Relaxed structures from a DFT study of a 5-layer stack of BN in Ab Ca Ab Ca Ab stacking; sites lettered from the bottom, anions in capitals

They can include metastable forms, forms that only their symmetry keeps from distorting, and reference structures, such as a clean host or a free molecule. Many lattices were held, and may come from another functional.

A free-standing sheet (5 B and 5 N atoms), relaxed in r2SCAN+rVV10:
10
Lattice="2.1632 -1.2489 0 2.1632 1.2489 0 0 0 27" pbc="T T F"
N 0 0 6.963
B 1.442 0 6.965
B 0 0 10.239
N 2.884 0 10.239
N 0 0 13.5
B 1.442 0 13.5
B 0 0 16.761
N 2.884 0 16.761
N 0 0 20.037
B 1.442 0 20.035

A free-standing sheet (5 B and 5 N atoms), relaxed in rev-vdW-DF2:
10
Lattice="2.1726 -1.2544 0 2.1726 1.2544 0 0 0 27" pbc="T T F"
N 0 0 6.972
B 1.448 0 6.972
B 0 0 10.242
N 2.897 0 10.241
N 0 0 13.5
B 1.448 0 13.5
B 0 0 16.758
N 2.897 0 16.759
N 0 0 20.028
B 1.448 0 20.028

A free-standing sheet (5 B and 5 N atoms), relaxed in optB86b-vdW:
10
Lattice="2.1739 -1.2551 0 2.1739 1.2551 0 0 0 27" pbc="T T F"
N 0 0 6.997
B 1.449 0 6.998
B 0 0 10.253
N 2.899 0 10.253
N 0 0 13.5
B 1.449 0 13.5
B 0 0 16.747
N 2.899 0 16.747
N 0 0 20.003
B 1.449 0 20.002

A free-standing sheet (5 B and 5 N atoms), relaxed in LDA:
10
Lattice="2.156 -1.2447 0 2.156 1.2447 0 0 0 27" pbc="T T F"
N 0 0 7.047
B 1.437 0 7.049
B 0 0 10.272
N 2.875 0 10.272
N 0 0 13.5
B 1.437 0 13.5
B 0 0 16.728
N 2.875 0 16.728
N 0 0 19.953
B 1.437 0 19.951
